Relaxed crystal structures

GaTi2VO8 (Pmma), relaxed in r2SCAN+rVV10:
{"group": "Pmma", "cell": {"a": 6.323, "b": 5.881, "c": 6.585}, "sites": [["Ga", "2e", 0.25, 0, 0.2418], ["Ti", "4k", 0.25, 0.2479, 0.7807], ["V", "2f", 0.25, 0.5, 0.2876], ["O", "4i", 0.0537, 0, 0.7458], ["O", "4j", 0.0478, 0.5, 0.7506], ["O", "4k", 0.25, 0.2574, 0.0555], ["O", "4k", 0.25, 0.2671, 0.4416]]}

TiSiO4 (Cmmm), relaxed in r2SCAN+rVV10:
{"group": "Cmmm", "cell": {"a": 6.274, "b": 6.207, "c": 2.786}, "sites": [["Ti", "2a", 0, 0, 0], ["Si", "2c", 0.5, 0, 0.5], ["O", "4g", 0.3169, 0, 0], ["O", "4j", 0, 0.2109, 0.5]]}

GaTi4Ge2SbO16 (Pmma), relaxed in r2SCAN+rVV10:
{"group": "Pmma", "cell": {"a": 6.438, "b": 5.902, "c": 12.901}, "sites": [["Ga", "2e", 0.25, 0, 0.1227], ["Ge", "2f", 0.25, 0.5, 0.1213], ["Ge", "2e", 0.25, 0, 0.626], ["Sb", "2f", 0.25, 0.5, 0.6256], ["Ti", "4k", 0.25, 0.2444, 0.3719], ["Ti", "4k", 0.25, 0.2478, 0.8777], ["O", "2e", 0.25, 0, 0.2814], ["O", "2e", 0.25, 0, 0.9687], ["O", "2f", 0.25, 0.5, 0.2816], ["O", "2f", 0.25, 0.5, 0.9726], ["O", "2e", 0.25, 0, 0.4777], ["O", "2e", 0.25, 0, 0.7709], ["O", "2f", 0.25, 0.5, 0.4741], ["O", "2f", 0.25, 0.5, 0.7744], ["O", "8l", 0.0567, 0.2603, 0.1267], ["O", "8l", 0.0558, 0.2407, 0.6231]]}

GaTi4Ge2SbO16 (Pmma), relaxed in r2SCAN+rVV10:
{"group": "Pmma", "cell": {"a": 6.437, "b": 2.961, "c": 25.838}, "sites": [["Ga", "2e", 0.25, 0, 0.0619], ["Ge", "2e", 0.25, 0, 0.3155], ["Ge", "2e", 0.25, 0, 0.5599], ["Sb", "2e", 0.25, 0, 0.81], ["Ti", "2f", 0.25, 0.5, 0.1915], ["Ti", "2f", 0.25, 0.5, 0.438], ["Ti", "2f", 0.25, 0.5, 0.6815], ["Ti", "2f", 0.25, 0.5, 0.9398], ["O", "2e", 0.25, 0, 0.9838], ["O", "2e", 0.25, 0, 0.1486], ["O", "2e", 0.25, 0, 0.2445], ["O", "2e", 0.25, 0, 0.3898], ["O", "2e", 0.25, 0, 0.4872], ["O", "2e", 0.25, 0, 0.634], ["O", "2e", 0.25, 0, 0.7322], ["O", "2e", 0.25, 0, 0.8828], ["O", "4j", 0.0517, 0.5, 0.0665], ["O", "4j", 0.0575, 0.5, 0.3175], ["O", "4j", 0.06, 0.5, 0.5609], ["O", "4j", 0.0528, 0.5, 0.8046]]}

GaTi4Ge2AsO16 (Pmma), relaxed in r2SCAN:
{"group": "Pmma", "cell": {"a": 6.409, "b": 5.822, "c": 12.826}, "sites": [["Ga", "2e", 0.25, 0, 0.1241], ["Ge", "2f", 0.25, 0.5, 0.1209], ["Ge", "2e", 0.25, 0, 0.6252], ["As", "2f", 0.25, 0.5, 0.6257], ["Ti", "4k", 0.25, 0.2498, 0.3757], ["Ti", "4k", 0.25, 0.2483, 0.8743], ["O", "2e", 0.25, 0, 0.2851], ["O", "2e", 0.25, 0, 0.9669], ["O", "2f", 0.25, 0.5, 0.2836], ["O", "2f", 0.25, 0.5, 0.9704], ["O", "2e", 0.25, 0, 0.4799], ["O", "2e", 0.25, 0, 0.7687], ["O", "2f", 0.25, 0.5, 0.4829], ["O", "2f", 0.25, 0.5, 0.7652], ["O", "8l", 0.0569, 0.2604, 0.1275], ["O", "8l", 0.0616, 0.2574, 0.6229]]}

AlTi4Ge2AsO16 (Pmma), relaxed in r2SCAN:
{"group": "Pmma", "cell": {"a": 6.388, "b": 5.794, "c": 12.751}, "sites": [["Al", "2e", 0.25, 0, 0.1236], ["Ge", "2f", 0.25, 0.5, 0.122], ["Ge", "2e", 0.25, 0, 0.6256], ["As", "2f", 0.25, 0.5, 0.6259], ["Ti", "4k", 0.25, 0.2487, 0.3742], ["Ti", "4k", 0.25, 0.2471, 0.876], ["O", "2e", 0.25, 0, 0.2813], ["O", "2e", 0.25, 0, 0.9712], ["O", "2f", 0.25, 0.5, 0.2818], ["O", "2f", 0.25, 0.5, 0.9712], ["O", "2e", 0.25, 0, 0.4789], ["O", "2e", 0.25, 0, 0.7696], ["O", "2f", 0.25, 0.5, 0.4821], ["O", "2f", 0.25, 0.5, 0.766], ["O", "8l", 0.0592, 0.2533, 0.1271], ["O", "8l", 0.0613, 0.257, 0.623]]}

AlTi4Ge2AsO16 (Pmma), relaxed in r2SCAN+rVV10:
{"group": "Pmma", "cell": {"a": 6.371, "b": 5.789, "c": 12.711}, "sites": [["Al", "2e", 0.25, 0, 0.1238], ["Ge", "2f", 0.25, 0.5, 0.1223], ["Ge", "2e", 0.25, 0, 0.6257], ["As", "2f", 0.25, 0.5, 0.6259], ["Ti", "4k", 0.25, 0.2487, 0.3741], ["Ti", "4k", 0.25, 0.2471, 0.8763], ["O", "2e", 0.25, 0, 0.2808], ["O", "2e", 0.25, 0, 0.9717], ["O", "2f", 0.25, 0.5, 0.2813], ["O", "2f", 0.25, 0.5, 0.9716], ["O", "2e", 0.25, 0, 0.4788], ["O", "2e", 0.25, 0, 0.7696], ["O", "2f", 0.25, 0.5, 0.482], ["O", "2f", 0.25, 0.5, 0.7661], ["O", "8l", 0.0588, 0.2533, 0.1272], ["O", "8l", 0.061, 0.257, 0.6229]]}

AlTi4Ge2AsO16 (Cmmm), relaxed in r2SCAN+rVV10:
{"group": "Cmmm", "cell": {"a": 12.698, "b": 5.769, "c": 6.382}, "sites": [["Al", "2a", 0, 0, 0], ["As", "2b", 0.5, 0, 0], ["Ti", "4j", 0, 0.2527, 0.5], ["Ti", "4e", 0.25, 0.25, 0], ["Ge", "4h", 0.249, 0, 0.5], ["O", "4g", 0.1513, 0, 0], ["O", "4g", 0.3535, 0, 0], ["O", "4h", 0.0995, 0, 0.5], ["O", "4h", 0.399, 0, 0.5], ["O", "8n", 0, 0.2601, 0.1881], ["O", "8m", 0.25, 0.25, 0.3094]]}
